Relaxed surfaces of Th2Zn17 (R-3m)

Miller indices refer to the conventional cell with roughly a = 8.9 Å, c = 13.1 Å. A slab's termination, or an adsorbate's site, needn't be the most stable one. Unless it was free, the lattice is the bulk crystal's, which may come from another functional.

A (0001) slab (6 Th and 51 Zn atoms), relaxed in r2SCAN with the first 19 atoms held:
57
Lattice="8.9587 0 0 -4.4793 7.7585 0 0 0 27.4704" pbc="T T F"
Zn 2.602 0 12.227
Zn 6.357 0 12.227
Zn -1.301 2.253 12.227
Zn 1.301 2.253 12.227
Th 0 5.172 12.169
Zn -3.178 5.505 12.227
Zn 3.178 5.505 12.227
Th 4.479 2.586 12.285
Zn 0 0 13.512
Zn 4.479 0.048 14.237
Zn 2.281 3.855 14.237
Zn 6.677 3.855 14.237
Zn 0 2.586 14.407
Zn -2.24 6.465 14.407
Zn 2.24 6.465 14.407
Zn 2.281 1.317 14.577
Zn 6.677 1.317 14.577
Zn 4.479 5.124 14.577
Zn 0 5.172 15.301
Zn 3.195 0.337 7.752
Zn 5.764 0.337 7.752
Zn 1.889 2.599 7.752
Zn 7.069 2.599 7.752
Zn 3.174 4.823 7.752
Zn 5.785 4.823 7.752
Th 0 0 7.912
Th 0 5.172 8.033
Zn 4.479 2.586 9.004
Zn 0 2.619 9.858
Zn -2.211 6.449 9.858
Zn 2.211 6.449 9.858
Zn 2.264 1.307 10.022
Zn 6.695 1.307 10.022
Zn 4.479 5.144 10.022
Zn -2.203 3.901 10.205
Zn 2.203 3.901 10.205
Zn 0 7.716 10.205
Zn 0 0 10.948
Th 4.479 2.586 16.437
Zn -1.317 2.932 16.583
Zn 1.317 2.932 16.583
Zn -2.598 5.152 16.583
Zn 2.598 5.152 16.583
Zn -1.281 7.433 16.583
Zn 1.281 7.433 16.583
Th 0 0 16.727
Zn 2.256 1.303 18.63
Zn 6.702 1.303 18.63
Zn 4.479 5.153 18.63
Zn 0 2.538 18.848
Zn -2.281 6.489 18.848
Zn 2.281 6.489 18.848
Zn 4.479 0.026 18.898
Zn 2.262 3.866 18.898
Zn 6.697 3.866 18.898
Zn 0 5.172 19.082
Zn 4.479 2.586 19.428

A (0001) slab (6 Th and 51 Zn atoms), relaxed in r2SCAN with the first 23 atoms held:
57
Lattice="8.9587 0 0 -4.4793 7.7585 0 0 0 27.973" pbc="T T F"
Zn 4.479 2.586 11.445
Zn 0 2.634 12.169
Zn -2.198 6.441 12.169
Zn 2.198 6.441 12.169
Zn 2.24 1.293 12.339
Zn 6.719 1.293 12.339
Zn 4.479 5.172 12.339
Zn -2.198 3.903 12.509
Zn 2.198 3.903 12.509
Zn 0 7.71 12.509
Zn 0 0 13.234
Zn 2.602 0 14.519
Zn 6.357 0 14.519
Zn -1.301 2.253 14.519
Zn 1.301 2.253 14.519
Th 0 5.172 14.461
Zn -3.178 5.505 14.519
Zn 3.178 5.505 14.519
Th 4.479 2.586 14.577
Zn 0 0 15.804
Zn 4.479 0.048 16.528
Zn 2.281 3.855 16.528
Zn 6.677 3.855 16.528
Zn 4.479 2.586 7.615
Zn 2.206 1.274 7.893
Zn 6.753 1.274 7.893
Zn -2.206 3.899 7.886
Zn 2.206 3.899 7.886
Zn 4.479 5.211 7.893
Zn 0 7.72 7.886
Zn 0 2.598 8.142
Zn -2.229 6.459 8.142
Zn 2.229 6.459 8.142
Th 0 0 10.056
Th 0 5.172 10.117
Zn 3.196 0.336 10.172
Zn 5.762 0.336 10.172
Zn 1.889 2.6 10.172
Zn 7.069 2.6 10.172
Zn 3.172 4.822 10.172
Zn 5.786 4.822 10.172
Zn 0 2.58 16.746
Zn -2.245 6.468 16.746
Zn 2.245 6.468 16.746
Zn 2.272 1.312 16.931
Zn 6.687 1.312 16.931
Zn 4.479 5.135 16.931
Zn 0 5.172 17.395
Th 4.479 2.586 18.693
Th 0 0 18.833
Zn -1.309 2.927 19.042
Zn 1.309 2.927 19.042
Zn -2.599 5.161 19.042
Zn 2.599 5.161 19.042
Zn -1.29 7.429 19.042
Zn 1.29 7.429 19.042
Zn 0 5.172 19.847

A (10-11) slab (8 Th and 68 Zn atoms), relaxed in r2SCAN:
76
Lattice="6.7643 0 0 1.6635 13.4259 0 0 0 28.9651" pbc="T T F"
Zn 1.123 6.957 8.068
Zn 5.205 1.563 8.843
Zn 2.175 4.859 8.759
Zn 5.963 8.29 8.778
Zn 3.032 11.699 8.832
Zn 2.581 0.517 9.037
Zn 3.445 7.275 9.008
Zn 1.724 9.272 8.961
Zn 0.826 2.449 9.065
Th 5.624 4.951 9.064
Th 6.399 11.652 9.06
Zn 3.326 2.931 9.926
Zn 4.194 9.685 9.991
Zn 0.049 0.034 10.348
Zn 7.551 6.681 10.703
Zn 4.223 0.734 11.118
Zn 1.257 4.08 11.126
Zn 3.352 5.541 11.123
Zn 5.025 7.461 11.118
Zn 6.749 9.367 11.133
Zn 2.082 10.803 11.101
Zn 5.88 2.7 11.175
Zn 4.237 12.219 11.175
Zn 1.682 1.473 11.715
Zn 2.519 8.217 11.753
Zn 6.746 11.927 12.226
Zn 5.888 5.216 12.263
Zn 5.869 0.941 13.069
Zn 1.663 5.704 13.116
Zn 6.687 7.669 13.122
Zn 2.494 12.408 13.075
Th 3.678 3.247 13.376
Th 4.512 9.969 13.411
Zn 7.113 3.335 13.492
Zn 4.184 6.66 13.487
Zn 7.962 10.047 13.475
Zn 5.016 13.365 13.479
Zn 1.234 1.093 14.46
Zn 2.093 7.825 14.505
Zn 5.908 2.258 15.478
Zn 2.978 5.583 15.474
Zn 6.739 8.979 15.486
Zn 3.792 12.297 15.491
Th 6.414 5.671 15.59
Th 7.243 12.375 15.554
Zn 3.404 1.249 15.843
Zn 1.664 3.214 15.849
Zn 4.222 7.977 15.897
Zn 2.497 9.935 15.89
Zn 4.203 3.702 16.702
Zn 5.009 10.416 16.739
Zn 0.808 0.701 17.212
Zn 1.645 7.445 17.25
Zn 5.066 1.457 17.847
Zn 6.739 3.377 17.842
Zn 2.07 4.838 17.839
Zn 4.211 6.218 17.79
Zn 5.868 8.184 17.847
Zn 7.518 10.125 17.791
Zn 5.006 12.977 17.832
Zn 2.908 11.541 17.864
Zn 2.541 2.237 18.262
Zn 3.278 8.884 18.617
Zn 6.766 5.987 19.039
Zn 7.561 12.659 18.974
Th 4.467 3.967 19.901
Zn 2.501 6.469 19.9
Zn 7.511 8.401 19.928
Th 5.355 10.692 19.905
Zn 6.646 1.643 19.957
Zn 3.267 13.072 20.004
Zn 4.887 7.355 20.122
Zn 1.958 10.645 20.133
Zn 4.128 0.629 20.187
Zn 1.152 4.059 20.206
Zn 2.204 1.961 20.897

A (11-20) slab (6 Th and 51 Zn atoms), relaxed in r2SCAN with the first 19 atoms held:
57
Lattice="6.7643 0 0 1.6635 9.9998 0 0 0 27.7571" pbc="T T F"
Zn 3.382 0 12.289
Zn 0.828 0.983 12.289
Th 2.847 3.378 12.289
Zn 6.264 3.494 12.289
Zn 2.164 6.506 12.289
Th 5.581 6.622 12.289
Zn 7.6 9.017 12.289
Zn 5.041 1.452 13.59
Zn 3.387 8.548 13.59
Zn 0.832 5 14.167
Zn 0.416 2.5 14.529
Zn 5.075 4.052 14.487
Zn 3.353 5.948 14.487
Zn 1.248 7.5 14.529
Zn 2.521 0.948 14.571
Zn 5.906 9.052 14.571
Zn 0 0 14.891
Zn 2.555 3.548 15.468
Zn 5.873 6.452 15.468
Zn 1.271 1.531 7.727
Zn 4.214 5 7.724
Zn 7.157 8.469 7.727
Zn 6.717 3.986 7.933
Zn 1.71 6.014 7.933
Th 4.737 1.597 7.964
Th 3.691 8.403 7.964
Zn 2.481 3.583 8.873
Zn 5.947 6.416 8.873
Zn 0 0 9.662
Zn 2.504 0.958 9.994
Zn 5.923 9.042 9.994
Zn 0.436 2.49 10.095
Zn 5.033 4.04 10.098
Zn 3.394 5.959 10.098
Zn 7.992 7.509 10.095
Zn 0.832 5 10.39
Zn 5.034 1.452 11.007
Zn 3.393 8.548 11.007
Th 4.725 1.618 16.673
Zn 6.76 4.003 16.678
Zn 1.667 5.997 16.678
Th 3.702 8.382 16.673
Zn 1.32 1.538 16.786
Zn 4.214 5 16.826
Zn 7.108 8.462 16.786
Zn 2.76 3.368 18.611
Zn 5.667 6.632 18.611
Zn 0 0 18.824
Zn 2.424 0.824 18.97
Zn 7.133 2.505 19.033
Zn 5.195 4.115 19.046
Zn 3.233 5.885 19.046
Zn 1.295 7.495 19.033
Zn 6.004 9.176 18.97
Zn 0.832 5 19.115
Zn 4.794 1.632 19.673
Zn 3.634 8.368 19.673

A (01-12) slab (6 Th and 51 Zn atoms), relaxed in r2SCAN with the first 19 atoms held:
57
Lattice="6.7643 0 0 0 8.9587 0 0 0 29.6718" pbc="T T F"
Zn 5.933 1.877 12.81
Zn 2.55 4.479 12.81
Zn 5.933 7.081 12.81
Zn 3.411 2.198 13.758
Zn 5.104 4.479 13.793
Zn 3.411 6.761 13.758
Zn 4.601 0 14.316
Zn 0.891 3.178 14.262
Zn 0.891 5.78 14.262
Th 1.183 0 14.432
Zn 5.517 2.24 15.31
Zn 5.517 6.719 15.31
Th 3.086 4.479 16.187
Zn 6.433 4.479 16.304
Zn 3.378 1.301 16.358
Zn 3.378 7.658 16.358
Zn 5.929 0 16.827
Zn 0.858 2.281 16.862
Zn 0.858 6.677 16.862
Zn 6.603 2.512 7.881
Zn 6.603 6.446 7.881
Zn 3.868 0 8.077
Zn 6.26 0 8.721
Zn 4.166 2.319 8.79
Zn 4.166 6.64 8.79
Zn 1.791 1.322 8.968
Zn 5.362 4.479 8.971
Zn 1.791 7.637 8.968
Th 1.967 4.479 9.455
Zn 6.371 2.258 10.368
Zn 6.371 6.7 10.368
Zn 0.602 0 11.206
Th 3.972 0 11.212
Zn 4.216 3.19 11.33
Zn 4.216 5.769 11.33
Zn 1.723 2.195 11.832
Zn 0.003 4.479 11.834
Zn 1.723 6.763 11.832
Zn 1.731 0 17.786
Zn 5.073 2.608 17.874
Zn 5.073 6.351 17.874
Zn 4.288 0 18.817
Zn 2.591 2.252 18.786
Zn 2.591 6.706 18.786
Zn 0.033 1.297 19.212
Zn 0.033 7.662 19.212
Zn 3.736 4.479 19.28
Th 0.362 4.479 19.4
Zn 4.636 2.122 20.572
Zn 4.636 6.836 20.572
Th 2.217 0 21.084
Zn 5.815 0 21.384
Zn 2.524 3.193 21.404
Zn 2.524 5.766 21.404
Zn 5.003 4.479 21.591
Zn 0.155 2.35 21.714
Zn 0.155 6.609 21.714

A (01-11) slab (10 Th and 85 Zn atoms), relaxed in r2SCAN with the first 28 atoms held:
95
Lattice="8.9587 0 0 -4.4793 15.2058 0 0 0 26.6129" pbc="T T F"
Zn -1.301 6.009 11.432
Zn 1.301 6.009 11.432
Zn 0 12.352 11.802
Zn 4.479 13 12.13
Zn 0 8.053 12.258
Zn 4.479 3.106 12.386
Zn 0 3.754 12.715
Zn -1.301 10.097 13.084
Zn 1.301 10.097 13.084
Zn 2.281 2.166 13.304
Zn 6.677 2.166 13.304
Th 4.479 9.878 13.341
Zn 2.602 4.859 13.37
Zn 6.357 4.859 13.37
Zn 2.281 7.552 13.437
Zn 6.677 7.552 13.437
Zn -2.24 12.462 13.37
Zn 2.24 12.462 13.37
Th 0 15.046 13.4
Zn -3.178 14.826 13.657
Zn 3.178 14.826 13.657
Zn 0 5.964 14.026
Zn 4.479 6.612 14.354
Zn 0 1.665 14.483
Zn 0 11.924 14.611
Zn 4.479 12.572 14.939
Zn 1.301 3.709 15.308
Zn 7.658 3.709 15.308
Zn 0 0.739 8.155
Zn 4.479 5.711 8.198
Zn 4.479 1.232 8.508
Zn 3.064 7.725 8.649
Zn 5.894 7.725 8.65
Zn 2.103 2.353 8.811
Zn 6.856 2.354 8.81
Zn -2.135 10.03 8.785
Zn 2.137 10.03 8.784
Zn -2.257 14.949 8.797
Zn 2.257 14.949 8.799
Zn 2.188 5.152 8.985
Zn 6.771 5.151 8.986
Th -0.001 7.441 9.011
Zn 0 3.927 9.136
Zn -1.331 12.392 9.094
Zn 1.328 12.39 9.096
Th 4.479 12.607 9.062
Zn 4.48 3.543 9.522
Zn 4.479 9.51 10.017
Zn -0.001 14.356 10.033
Zn -0.001 10.17 10.42
Zn 3.157 1.228 10.955
Zn 5.801 1.228 10.955
Zn 2.141 3.62 11.086
Zn 6.819 3.619 11.086
Zn -2.263 8.599 11.081
Zn 2.262 8.598 11.08
Zn -2.599 11.221 11.121
Zn 2.599 11.22 11.122
Th 0 1.066 11.16
Zn -2.298 13.925 11.192
Zn 2.298 13.925 11.192
Th 4.48 6.27 11.254
Th 4.479 3.461 15.545
Zn 2.255 1.112 15.644
Zn 6.704 1.113 15.645
Th 0.001 8.633 15.582
Zn -2.184 10.99 15.553
Zn 2.186 10.99 15.553
Zn -1.867 13.699 15.621
Zn 1.868 13.7 15.621
Zn 2.158 6.086 15.668
Zn 6.8 6.085 15.669
Zn 3.161 8.488 15.787
Zn 5.799 8.488 15.788
Zn 4.48 14.759 16.325
Zn 4.48 10.562 16.737
Zn 4.48 0.229 16.76
Zn 4.479 6.077 17.296
Zn 0 5.673 17.515
Zn -3.145 12.545 17.64
Zn 3.147 12.546 17.639
Th 0 2.307 17.726
Th 0.001 12.317 17.68
Zn 2.316 4.539 17.772
Zn 6.642 4.538 17.774
Zn -2.1 7.323 17.927
Zn 2.101 7.323 17.926
Zn -2.219 9.947 17.933
Zn 2.22 9.947 17.932
Zn -2.339 14.931 17.944
Zn 2.34 14.933 17.946
Zn 3.104 2.091 18.027
Zn 5.855 2.091 18.028
Zn 4.48 8.437 18.22
Zn 0.001 8.937 18.579
